Relaxed structures: Fm-3m Pt(111) on P4/mmm Ca3BN3(110)

6 cells of Pt(111) on 1 of Ca3BN3(110), with [1-21] along [1-10]; the film is strained by +4.0% and −3.0% in the plane and −0.6% along its normal. The learned potential PET-MAD placed the film on the substrate, for up to three pairs of terminations. DFT then relaxed up to 6 Å on each side of the interface, with the rest of the substrate held and the rest of the film rigid, and the same atoms of each slab alone.

The interface (9 B, 27 Ca, 27 N and 36 Pt atoms), relaxed in r2SCAN+rVV10:
99
Lattice="5.0128 0 0 0 8.0988 0 0 0 48" pbc="T T F"
Ca 2.508 2.194 7.078
N 5.007 2.688 7.134
B 0 4.04 7.085
N 0.003 5.391 7.141
Ca 2.509 5.897 7.079
Ca 0.003 8.097 7.215
N 2.503 8.093 7.189
Ca 0 2.271 9.589
N 2.504 2.705 9.6
B 2.507 4.05 9.594
N 2.509 5.395 9.604
Ca 0.002 5.825 9.591
N 0 8.097 9.601
Ca 2.507 8.096 9.636
Ca 0 0 12.1
N 2.506 0 12.1
Ca 2.506 2.25 12.1
N 0 2.703 12.1
B 0 4.049 12.1
N 0 5.396 12.1
Ca 2.506 5.848 12.1
N 0 0 14.607
Ca 2.506 0 14.607
Ca 0 2.25 14.607
N 2.506 2.703 14.607
B 2.506 4.049 14.607
N 2.506 5.396 14.607
Ca 0 5.848 14.607
Ca 0 0 17.113
N 2.506 0 17.113
Ca 2.506 2.25 17.113
N 0 2.703 17.113
B 0 4.049 17.113
N 0 5.396 17.113
Ca 2.506 5.848 17.113
N 0 0 19.619
Ca 2.506 0 19.619
Ca 0 2.25 19.619
N 2.506 2.703 19.619
B 2.506 4.049 19.619
N 2.506 5.396 19.619
Ca 0 5.848 19.619
Ca 0 0 22.126
N 2.506 0 22.126
Ca 2.506 2.25 22.126
N 0 2.703 22.126
B 0 4.049 22.126
N 0 5.396 22.126
Ca 2.506 5.848 22.126
Ca 5.011 2.295 24.541
N 2.505 2.695 24.517
Ca 2.507 0.037 24.604
B 2.506 4.039 24.593
N 2.507 5.388 24.663
N 0.003 8.077 24.659
Ca 0.001 5.777 24.767
N 5.011 3.272 26.614
Ca 0.001 0.153 27.041
N 2.509 0.17 27.147
Ca 2.493 2.528 27.091
Ca 2.508 5.954 27.116
N 0.001 5.795 27.339
B 0.005 4.373 27.438
Pt 2.567 7.928 29.238
Pt 0.014 6.438 29.379
Pt 0.054 3.753 29.572
Pt 0.099 1.079 29.783
Pt 2.54 5.111 29.761
Pt 2.595 2.442 29.868
Pt 3.987 7.708 31.736
Pt 1.471 6.48 31.804
Pt 4.131 5.049 31.943
Pt 1.661 1.016 31.973
Pt 4.223 2.363 32.026
Pt 1.639 3.753 32.014
Pt 3.157 6.417 34.107
Pt 0.652 7.745 34.127
Pt 3.235 0.981 34.172
Pt 0.758 2.351 34.222
Pt 3.251 3.703 34.214
Pt 0.704 5.073 34.18
Pt 4.833 1.003 36.4
Pt 2.326 2.352 36.4
Pt 4.833 3.702 36.4
Pt 2.326 5.052 36.4
Pt 4.833 6.402 36.4
Pt 2.326 7.752 36.4
Pt 1.471 1.002 38.63
Pt 3.977 2.352 38.63
Pt 1.471 3.702 38.63
Pt 3.977 5.052 38.63
Pt 1.471 6.402 38.63
Pt 3.977 7.752 38.63
Pt 3.129 1.005 40.901
Pt 0.623 2.354 40.901
Pt 3.129 3.704 40.901
Pt 0.623 5.054 40.901
Pt 3.129 6.404 40.901
Pt 0.623 7.753 40.901

The slab of P4/mmm Ca3BN3(110) alone (9 B, 27 Ca and 27 N atoms), relaxed in r2SCAN+rVV10:
63
Lattice="5.0128 0 0 0 8.0988 0 0 0 33.6" pbc="T T F"
Ca 2.508 2.194 6.765
N 5.007 2.688 6.82
B 0 4.04 6.772
N 0.003 5.391 6.828
Ca 2.509 5.897 6.765
Ca 0.003 8.097 6.902
N 2.503 8.093 6.875
Ca 0 2.271 9.276
N 2.504 2.705 9.286
B 2.507 4.05 9.28
N 2.509 5.395 9.29
Ca 0.002 5.825 9.278
N 0 8.097 9.288
Ca 2.507 8.096 9.322
Ca 0 0 11.787
N 2.506 0 11.787
Ca 2.506 2.25 11.787
N 0 2.703 11.787
B 0 4.049 11.787
N 0 5.396 11.787
Ca 2.506 5.848 11.787
N 0 0 14.293
Ca 2.506 0 14.293
Ca 0 2.25 14.293
N 2.506 2.703 14.293
B 2.506 4.049 14.293
N 2.506 5.396 14.293
Ca 0 5.848 14.293
Ca 0 0 16.8
N 2.506 0 16.8
Ca 2.506 2.25 16.8
N 0 2.703 16.8
B 0 4.049 16.8
N 0 5.396 16.8
Ca 2.506 5.848 16.8
N 0 0 19.306
Ca 2.506 0 19.306
Ca 0 2.25 19.306
N 2.506 2.703 19.306
B 2.506 4.049 19.306
N 2.506 5.396 19.306
Ca 0 5.848 19.306
Ca 0 0 21.812
N 2.506 0 21.812
Ca 2.506 2.25 21.812
N 0 2.703 21.812
B 0 4.049 21.812
N 0 5.396 21.812
Ca 2.506 5.848 21.812
N 0 0 24.325
Ca 2.506 -0.001 24.279
Ca 0 2.268 24.32
N 2.506 2.702 24.319
B 2.506 4.05 24.324
N 2.506 5.398 24.318
Ca 0 5.831 24.32
Ca 0 0 26.703
N 2.505 -0.001 26.726
Ca 2.506 2.202 26.828
N 5.012 2.695 26.766
B 0 4.048 26.813
N 0 5.401 26.765
Ca 2.506 5.896 26.828

The strained slab of Fm-3m Pt(111) alone (36 Pt atoms), relaxed in r2SCAN+rVV10:
36
Lattice="5.0128 0 0 0 8.0988 0 0 0 25.6" pbc="T T F"
Pt 0.098 0.971 7.219
Pt 2.604 2.32 7.218
Pt 0.097 3.67 7.218
Pt 2.603 5.02 7.218
Pt 0.097 6.37 7.219
Pt 2.604 7.72 7.219
Pt 1.655 0.968 9.484
Pt 4.161 2.317 9.484
Pt 1.654 3.667 9.484
Pt 4.161 5.017 9.484
Pt 1.655 6.367 9.484
Pt 4.162 7.717 9.484
Pt 3.248 0.966 11.699
Pt 0.742 2.316 11.699
Pt 3.248 3.665 11.699
Pt 0.742 5.015 11.699
Pt 3.248 6.365 11.699
Pt 0.742 7.715 11.699
Pt 4.868 0.965 13.914
Pt 2.362 2.315 13.914
Pt 4.868 3.664 13.914
Pt 2.362 5.014 13.914
Pt 4.868 6.364 13.914
Pt 2.362 7.714 13.914
Pt 1.506 0.965 16.144
Pt 4.013 2.315 16.144
Pt 1.506 3.664 16.144
Pt 4.013 5.014 16.144
Pt 1.506 6.364 16.144
Pt 4.013 7.714 16.144
Pt 3.164 0.967 18.415
Pt 0.658 2.317 18.415
Pt 3.164 3.667 18.415
Pt 0.658 5.016 18.415
Pt 3.164 6.366 18.415
Pt 0.658 7.716 18.415
